Relaxed crystal structures

Ti3Ag2Ge3 (P4/mmm), relaxed in r2SCAN:
{"group": "P4/mmm", "cell": {"a": 2.809, "c": 17.253}, "sites": [["Ti", "1a", 0, 0, 0], ["Ti", "2g", 0, 0, 0.3926], ["Ag", "2h", 0.5, 0.5, 0.2667], ["Ge", "1d", 0.5, 0.5, 0.5], ["Ge", "2h", 0.5, 0.5, 0.1142]]}

Ti3Ag2Ge3 (Cmcm), relaxed in r2SCAN:
{"group": "Cmcm", "cell": {"a": 3.757, "b": 11.177, "c": 12.903}, "sites": [["Ti", "8f", 0, 0.4556, 0.1228], ["Ti", "4c", 0, 0.1166, 0.25], ["Ag", "8f", 0, 0.7366, 0.0981], ["Ge", "8f", 0, 0.096, 0.0431], ["Ge", "4c", 0, 0.8786, 0.25]]}

TiGe (Cmcm), no spin, relaxed in r2SCAN:
{"group": "Cmcm", "cell": {"a": 3.62, "b": 9.571, "c": 3.688}, "sites": [["Ti", "4c", 0, 0.1385, 0.25], ["Ge", "4c", 0, 0.406, 0.25]]}

Ti3Ag2Ge3 (P1), relaxed in r2SCAN:
{"group": "P1", "cell": {"a": 6.641, "b": 30.066, "c": 6.776, "alpha": 86.5, "beta": 90.02, "gamma": 84.45}, "sites": [["Ti", "1a", 0.335, 0, 0.01], ["Ti", "1a", 0.8351, 0.0001, 0.5161], ["Ge", "1a", 0.1917, 0, 0.3624], ["Ge", "1a", 0.6917, -0.0001, 0.1639], ["Ge", "1a", 0.9619, 0, 0.9018], ["Ge", "1a", 0.4616, 0, 0.6241], ["Ti", "1a", 0.6351, 0.0533, 0.831], ["Ti", "1a", 0.1351, 0.0533, 0.6661], ["Ti", "1a", -0.0342, 0.0668, 0.1731], ["Ti", "1a", 0.4659, 0.0668, 0.3169], ["Ge", "1a", 0.777, 0.0902, 0.5243], ["Ge", "1a", 0.277, 0.0901, 0.953], ["Ge", "1a", 0.1459, 0.1239, 0.4445], ["Ge", "1a", 0.6457, 0.1237, 0.0148], ["Ti", "1a", 0.9571, 0.1476, 0.7966], ["Ti", "1a", 0.4577, 0.1475, 0.6491], ["Ti", "1a", 0.2881, 0.1608, 0.1403], ["Ti", "1a", 0.7888, 0.1609, 0.2984], ["Ti", "1a", 0.5904, 0.2131, 0.9555], ["Ti", "1a", 0.09, 0.2137, 0.4537], ["Ge", "1a", 0.7282, 0.2118, 0.5976], ["Ge", "1a", 0.2283, 0.2116, 0.8127], ["Ge", "1a", -0.039, 0.2162, 0.0762], ["Ge", "1a", 0.4617, 0.216, 0.3322], ["Ti", "1a", 0.2396, 0.2725, 0.1033], ["Ti", "1a", 0.7379, 0.2731, 0.2756], ["Ti", "1a", 0.8979, 0.2736, 0.759], ["Ti", "1a", 0.3934, 0.2739, 0.6156], ["Ge", "1a", 0.0596, 0.3029, 0.4204], ["Ge", "1a", 0.5668, 0.3011, -0.0659], ["Ti", "1a", 0.6817, 0.9468, 0.8597], ["Ti", "1a", 0.1819, 0.9467, 0.6949], ["Ti", "1a", 0.0246, 0.9331, 0.2094], ["Ti", "1a", 0.5244, 0.933, 0.3533], ["Ge", "1a", 0.8561, 0.91, 0.5734], ["Ge", "1a", 0.3563, 0.9099, 1.0016], ["Ge", "1a", 0.2549, 0.8758, 0.5123], ["Ge", "1a", 0.7537, 0.8764, 0.081], ["Ti", "1a", 1.0892, 0.8524, 0.8785], ["Ti", "1a", 0.5878, 0.8522, 0.7282], ["Ti", "1a", 0.4274, 0.8392, 0.2268], ["Ti", "1a", 0.9279, 0.8395, 0.386], ["Ti", "1a", 0.778, 0.7873, 1.0712], ["Ti", "1a", 0.2803, 0.7852, 0.5683], ["Ge", "1a", 0.916, 0.7888, 0.7118], ["Ge", "1a", 0.4149, 0.788, 0.9279], ["Ge", "1a", 0.1469, 0.7842, 0.1974], ["Ge", "1a", 0.6515, 0.7838, 0.4447], ["Ti", "1a", 0.4661, 0.7257, 0.2481], ["Ti", "1a", 0.9847, 0.7242, 0.4379], ["Ti", "1a", 1.1405, 0.7276, 0.9126], ["Ti", "1a", 0.6466, 0.7271, 0.7596], ["Ge", "1a", 0.3344, 0.6952, 0.5966], ["Ge", "1a", 0.8174, 0.7015, 0.1114], ["Ge", "1a", 0.6711, 0.3381, 0.5188], ["Ge", "1a", 0.1798, 0.3366, 0.8367], ["Ag", "1a", 1.0247, 0.3726, 0.1671], ["Ag", "1a", 0.4964, 0.3635, 0.1673], ["Ag", "1a", 0.7963, 0.3753, 0.8147], ["Ag", "1a", 0.2712, 0.3749, 0.5137], ["Ag", "1a", 0.9032, 0.4363, 0.4555], ["Ag", "1a", 0.12, 0.4328, 0.8471], ["Ag", "1a", 0.2881, 0.4461, 0.2447], ["Ag", "1a", 0.5034, 0.4397, 0.6478], ["Ag", "1a", 0.6904, 0.4412, 0.0681], ["Ag", "1a", 0.3684, 0.5043, 0.9246], ["Ag", "1a", 0.5755, 0.5057, 0.3428], ["Ag", "1a", 0.7861, 0.5013, 0.7396], ["Ag", "1a", 0.9586, 0.5052, 0.1311], ["Ag", "1a", 0.1693, 0.5067, 0.544], ["Ag", "1a", 0.2417, 0.5662, 0.2092], ["Ag", "1a", 0.8344, 0.5715, 0.4126], ["Ag", "1a", 0.0371, 0.5713, 0.8267], ["Ag", "1a", 0.4706, 0.569, 0.6315], ["Ag", "1a", 0.6388, 0.5708, 0.0182], ["Ag", "1a", 0.149, 0.625, 0.497], ["Ge", "1a", 0.9395, 0.6587, 0.7835], ["Ge", "1a", 0.5175, 0.6556, 0.947], ["Ge", "1a", 0.181, 0.6553, 0.1427], ["Ge", "1a", 0.6972, 0.6574, 0.4441]]}

Ti3Ag2Ge3 (Cmcm), relaxed in r2SCAN:
{"group": "Cmcm", "cell": {"a": 3.584, "b": 201.393, "c": 3.665}, "sites": [["Ti", "4c", 0, 0.8635, 0.25], ["Ti", "4c", 0, 0.9112, 0.25], ["Ti", "4c", 0, 0.959, 0.25], ["Ti", "4c", 0, 0.0067, 0.25], ["Ti", "4c", 0, 0.0544, 0.25], ["Ti", "4c", 0, 0.1021, 0.25], ["Ti", "4c", 0, 0.1497, 0.25], ["Ti", "4c", 0, 0.3395, 0.25], ["Ti", "4c", 0, 0.3874, 0.25], ["Ti", "4c", 0, 0.4351, 0.25], ["Ti", "4c", 0, 0.4828, 0.25], ["Ti", "4c", 0, 0.5305, 0.25], ["Ti", "4c", 0, 0.5782, 0.25], ["Ti", "4c", 0, 0.6259, 0.25], ["Ti", "4c", 0, 0.6737, 0.25], ["Ge", "4c", 0, 0.8284, 0.25], ["Ge", "4c", 0, 0.8762, 0.25], ["Ge", "4c", 0, 0.924, 0.25], ["Ge", "4c", 0, 0.9717, 0.25], ["Ge", "4c", 0, 0.0194, 0.25], ["Ge", "4c", 0, 0.0671, 0.25], ["Ge", "4c", 0, 0.1148, 0.25], ["Ge", "4c", 0, 0.1625, 0.25], ["Ge", "4c", 0, 0.3523, 0.25], ["Ge", "4c", 0, 0.4001, 0.25], ["Ge", "4c", 0, 0.4478, 0.25], ["Ge", "4c", 0, 0.4955, 0.25], ["Ge", "4c", 0, 0.5433, 0.25], ["Ge", "4c", 0, 0.591, 0.25], ["Ge", "4c", 0, 0.6387, 0.25], ["Ag", "4c", 0, 0.69, 0.25], ["Ag", "4c", 0, 0.7044, 0.25], ["Ag", "4c", 0, 0.7185, 0.25], ["Ag", "4c", 0, 0.7325, 0.25], ["Ag", "4c", 0, 0.7465, 0.25], ["Ag", "4c", 0, 0.7605, 0.25], ["Ag", "4c", 0, 0.7745, 0.25], ["Ag", "4c", 0, 0.7885, 0.25], ["Ag", "4c", 0, 0.8024, 0.25], ["Ag", "4c", 0, 0.816, 0.25]]}

Ti3Ag2Ge3 (C2/m), relaxed in r2SCAN:
{"group": "C2/m", "cell": {"a": 9.551, "b": 3.66, "c": 74.98, "beta": 90.24}, "sites": [["Ti", "4i", 0.1378, 0, 0.0122], ["Ti", "4i", 0.8639, 0, 0.0367], ["Ti", "4i", 0.1394, 0, 0.0612], ["Ti", "4i", 0.8656, 0, 0.0857], ["Ti", "4i", 0.141, 0, 0.1102], ["Ti", "4i", 0.8672, 0, 0.1347], ["Ti", "4i", 0.1426, 0, 0.1592], ["Ti", "4i", 0.8689, 0, 0.1837], ["Ti", "4i", 0.144, 0, 0.2082], ["Ti", "4i", 0.8706, 0, 0.2328], ["Ti", "4i", 0.1451, 0, 0.2572], ["Ti", "4i", 0.8726, 0, 0.2818], ["Ti", "4i", 0.1464, 0, 0.306], ["Ti", "4i", 0.875, 0, 0.3313], ["Ti", "4i", 0.1431, 0, 0.3546], ["Ge", "4i", 0.4058, 0, 0.0123], ["Ge", "4i", 0.5959, 0, 0.0367], ["Ge", "4i", 0.4074, 0, 0.0612], ["Ge", "4i", 0.5975, 0, 0.0857], ["Ge", "4i", 0.4091, 0, 0.1102], ["Ge", "4i", 0.5992, 0, 0.1347], ["Ge", "4i", 0.4106, 0, 0.1592], ["Ge", "4i", 0.6009, 0, 0.1837], ["Ge", "4i", 0.4121, 0, 0.2082], ["Ge", "4i", 0.6024, 0, 0.2327], ["Ge", "4i", 0.4135, 0, 0.2573], ["Ge", "4i", 0.6038, 0, 0.2817], ["Ge", "4i", 0.4152, 0, 0.3065], ["Ge", "4i", 0.6078, 0, 0.3305], ["Ge", "4i", 0.4296, 0, 0.3558], ["Ag", "4i", 0.8238, 0, 0.3765], ["Ag", "4i", 0.5445, 0, 0.3878], ["Ag", "4i", 0.2377, 0, 0.4021], ["Ag", "4i", 0.9424, 0, 0.4144], ["Ag", "4i", 0.641, 0, 0.4281], ["Ag", "4i", 0.3437, 0, 0.4408], ["Ag", "4i", 0.0439, 0, 0.4542], ["Ag", "4i", 0.7464, 0, 0.4671], ["Ag", "4i", 0.4475, 0, 0.4804], ["Ag", "4i", 0.1496, 0, 0.4934]]}

Ti3Ag2Ge3 (P21/m), relaxed in r2SCAN:
{"group": "P2_1/m", "cell": {"a": 6.691, "b": 3.739, "c": 52.555, "beta": 90.79}, "sites": [["Ti", "2e", 0.1795, 0.25, 0.0131], ["Ti", "2e", 0.6817, 0.25, 0.0355], ["Ti", "2e", 0.3287, 0.75, 0.0616], ["Ti", "2e", 0.8311, 0.75, 0.084], ["Ti", "2e", 0.1899, 0.25, 0.1102], ["Ti", "2e", 0.6922, 0.25, 0.1325], ["Ti", "2e", 0.3394, 0.75, 0.1588], ["Ti", "2e", 0.8416, 0.75, 0.181], ["Ti", "2e", 0.2005, 0.25, 0.2073], ["Ti", "2e", 0.703, 0.25, 0.2299], ["Ti", "2e", 0.3488, 0.75, 0.2557], ["Ti", "2e", 0.8516, 0.75, 0.2781], ["Ti", "2e", 0.2105, 0.25, 0.3048], ["Ti", "2e", 0.71, 0.25, 0.3267], ["Ti", "2e", 0.3608, 0.75, 0.353], ["Ge", "2e", 0.4518, 0.75, 0.0155], ["Ge", "2e", 0.9536, 0.75, 0.033], ["Ge", "2e", 0.0568, 0.25, 0.0641], ["Ge", "2e", 0.5587, 0.25, 0.0816], ["Ge", "2e", 0.4622, 0.75, 0.1126], ["Ge", "2e", 0.9641, 0.75, 0.1301], ["Ge", "2e", 0.0676, 0.25, 0.1612], ["Ge", "2e", 0.5694, 0.25, 0.1787], ["Ge", "2e", 0.4733, 0.75, 0.2097], ["Ge", "2e", 0.9749, 0.75, 0.2272], ["Ge", "2e", 0.0779, 0.25, 0.2585], ["Ge", "2e", 0.578, 0.25, 0.276], ["Ge", "2e", 0.4825, 0.75, 0.3071], ["Ge", "2e", -0.014, 0.75, 0.3242], ["Ge", "2e", 0.0696, 0.25, 0.3557], ["Ag", "2e", 0.6235, 0.25, 0.3772], ["Ag", "2e", 0.9281, 0.75, 0.3892], ["Ag", "2e", 0.2417, 0.25, 0.4016], ["Ag", "2e", 0.5353, 0.75, 0.4157], ["Ag", "2e", 0.8381, 0.25, 0.4285], ["Ag", "2e", 0.1406, 0.75, 0.4407], ["Ag", "2e", 0.4393, 0.25, 0.4547], ["Ag", "2e", 0.7438, 0.75, 0.4674], ["Ag", "2e", 0.0464, 0.25, 0.4803], ["Ag", "2e", 0.3479, 0.75, 0.4937]]}

Ti3Ag2Ge3 (Pmmn), relaxed in r2SCAN:
{"group": "Pmmn", "origin": 2, "cell": {"a": 3.585, "b": 3.657, "c": 101.007}, "sites": [["Ti", "2a", 0.25, 0.25, 0.7038], ["Ti", "2a", 0.25, 0.25, 0.7991], ["Ti", "2a", 0.25, 0.25, 0.8943], ["Ti", "2a", 0.25, 0.25, 0.9896], ["Ti", "2a", 0.25, 0.25, 0.0848], ["Ti", "2a", 0.25, 0.25, 0.18], ["Ti", "2a", 0.25, 0.25, 0.2752], ["Ti", "2b", 0.25, 0.75, 0.677], ["Ti", "2b", 0.25, 0.75, 0.7724], ["Ti", "2b", 0.25, 0.75, 0.8676], ["Ti", "2b", 0.25, 0.75, 0.9628], ["Ti", "2b", 0.25, 0.75, 0.0581], ["Ti", "2b", 0.25, 0.75, 0.1533], ["Ti", "2b", 0.25, 0.75, 0.2485], ["Ti", "2b", 0.25, 0.75, 0.3438], ["Ge", "2a", 0.25, 0.25, 0.7292], ["Ge", "2a", 0.25, 0.25, 0.8245], ["Ge", "2a", 0.25, 0.25, 0.9197], ["Ge", "2a", 0.25, 0.25, 0.0149], ["Ge", "2a", 0.25, 0.25, 0.1102], ["Ge", "2a", 0.25, 0.25, 0.2054], ["Ge", "2a", 0.25, 0.25, 0.3006], ["Ge", "2b", 0.25, 0.75, 0.651], ["Ge", "2b", 0.25, 0.75, 0.747], ["Ge", "2b", 0.25, 0.75, 0.8422], ["Ge", "2b", 0.25, 0.75, 0.9374], ["Ge", "2b", 0.25, 0.75, 0.0327], ["Ge", "2b", 0.25, 0.75, 0.1279], ["Ge", "2b", 0.25, 0.75, 0.2231], ["Ge", "2b", 0.25, 0.75, 0.3185], ["Ag", "2a", 0.25, 0.25, 0.3681], ["Ag", "2a", 0.25, 0.25, 0.3953], ["Ag", "2a", 0.25, 0.25, 0.4232], ["Ag", "2a", 0.25, 0.25, 0.4511], ["Ag", "2a", 0.25, 0.25, 0.4791], ["Ag", "2a", 0.25, 0.25, 0.507], ["Ag", "2a", 0.25, 0.25, 0.5349], ["Ag", "2a", 0.25, 0.25, 0.5629], ["Ag", "2a", 0.25, 0.25, 0.5908], ["Ag", "2a", 0.25, 0.25, 0.6191]]}

Ti3Ag2Ge3 (C2/m), relaxed in r2SCAN:
{"group": "C2/m", "cell": {"a": 9.542, "b": 3.644, "c": 75.904, "beta": 91.27}, "sites": [["Ti", "4i", 0.1397, 0, 0.0121], ["Ti", "4i", 0.8688, 0, 0.0364], ["Ti", "4i", 0.1482, 0, 0.0606], ["Ti", "4i", 0.8772, 0, 0.0849], ["Ti", "4i", 0.1567, 0, 0.1091], ["Ti", "4i", 0.8858, 0, 0.1334], ["Ti", "4i", 0.1651, 0, 0.1577], ["Ti", "4i", 0.8943, 0, 0.1819], ["Ti", "4i", 0.1735, 0, 0.2062], ["Ti", "4i", 0.9029, 0, 0.2304], ["Ti", "4i", 0.1812, 0, 0.2547], ["Ti", "4i", 0.9116, 0, 0.279], ["Ti", "4i", 0.1881, 0, 0.3031], ["Ti", "4i", 0.9232, 0, 0.3279], ["Ti", "4i", 0.195, 0, 0.3506], ["Ge", "4i", 0.4077, 0, 0.0121], ["Ge", "4i", 0.6008, 0, 0.0364], ["Ge", "4i", 0.4161, 0, 0.0606], ["Ge", "4i", 0.6093, 0, 0.0849], ["Ge", "4i", 0.4246, 0, 0.1092], ["Ge", "4i", 0.6178, 0, 0.1334], ["Ge", "4i", 0.4331, 0, 0.1577], ["Ge", "4i", 0.6264, 0, 0.1819], ["Ge", "4i", 0.4416, 0, 0.2062], ["Ge", "4i", 0.6347, 0, 0.2304], ["Ge", "4i", 0.4497, 0, 0.2547], ["Ge", "4i", 0.6428, 0, 0.279], ["Ge", "4i", 0.4572, 0, 0.3034], ["Ge", "4i", 0.6516, 0, 0.3275], ["Ge", "4i", 0.4705, 0, 0.3534], ["Ag", "4i", 0.6507, 0, 0.3788], ["Ag", "4i", 0.9352, 0, 0.3866], ["Ag", "4i", 0.2503, 0, 0.4032], ["Ag", "4i", 0.5436, 0, 0.4146], ["Ag", "4i", 0.8494, 0, 0.4288], ["Ag", "4i", 0.1476, 0, 0.441], ["Ag", "4i", 0.4496, 0, 0.4545], ["Ag", "4i", 0.7487, 0, 0.4674], ["Ag", "4i", 0.0496, 0, 0.4805], ["Ag", "4i", 0.3496, 0, 0.4934]]}

Ti3Ag2Ge3 (C2/m), no spin, relaxed in r2SCAN:
{"group": "C2/m", "cell": {"a": 9.534, "b": 3.676, "c": 30.345, "beta": 97.94}, "sites": [["Ti", "4i", 0.8773, 0, 0.0306], ["Ti", "4i", 0.1757, 0, 0.0914], ["Ti", "4i", 0.931, 0, 0.1529], ["Ti", "4i", 0.2289, 0, 0.213], ["Ti", "4i", 0.9858, 0, 0.2762], ["Ti", "4i", 0.2781, 0, 0.334], ["Ge", "4i", 0.6085, 0, 0.0304], ["Ge", "4i", 0.4446, 0, 0.0917], ["Ge", "4i", 0.6617, 0, 0.1524], ["Ge", "4i", 0.4986, 0, 0.2141], ["Ge", "4i", 0.7174, 0, 0.2741], ["Ge", "4i", 0.5659, 0, 0.3369], ["Ag", "4i", 0.9831, 0, 0.3884], ["Ag", "4i", 0.7163, 0, 0.4165], ["Ag", "4i", 0.4257, 0, 0.4525], ["Ag", "4i", 0.1441, 0, 0.4825]]}

Ti3Ag2Ge3 (P21/c), relaxed in r2SCAN:
{"group": "P2_1/c", "cell": {"a": 24.222, "b": 6.717, "c": 6.603, "beta": 96.26}, "sites": [["Ti", "4e", 0.0175, 0.1744, 0.3338], ["Ti", "4e", 0.1146, 0.6703, 0.8616], ["Ti", "4e", 0.128, 0.1724, 0.0275], ["Ti", "4e", 0.1946, 0.0011, 0.7286], ["Ti", "4e", 0.2677, 0.1609, 0.0869], ["Ti", "4e", 0.2689, 0.6695, 0.9221], ["Ag", "4e", 0.3645, 0.1693, 0.4174], ["Ag", "4e", 0.4298, 0.5347, 0.2471], ["Ag", "4e", 0.4457, 0.5285, 0.6883], ["Ag", "4e", 0.4881, 0.2148, 0.4975], ["Ge", "4e", 0.0479, 0.5655, 0.5345], ["Ge", "4e", 0.0787, 0.0312, 0.6686], ["Ge", "4e", 0.1933, 0.6416, 0.5909], ["Ge", "4e", 0.1969, 0.1254, 0.3585], ["Ge", "4e", 0.3085, 0.0095, 0.7649], ["Ge", "4e", 0.3469, 0.6396, 0.6513]]}
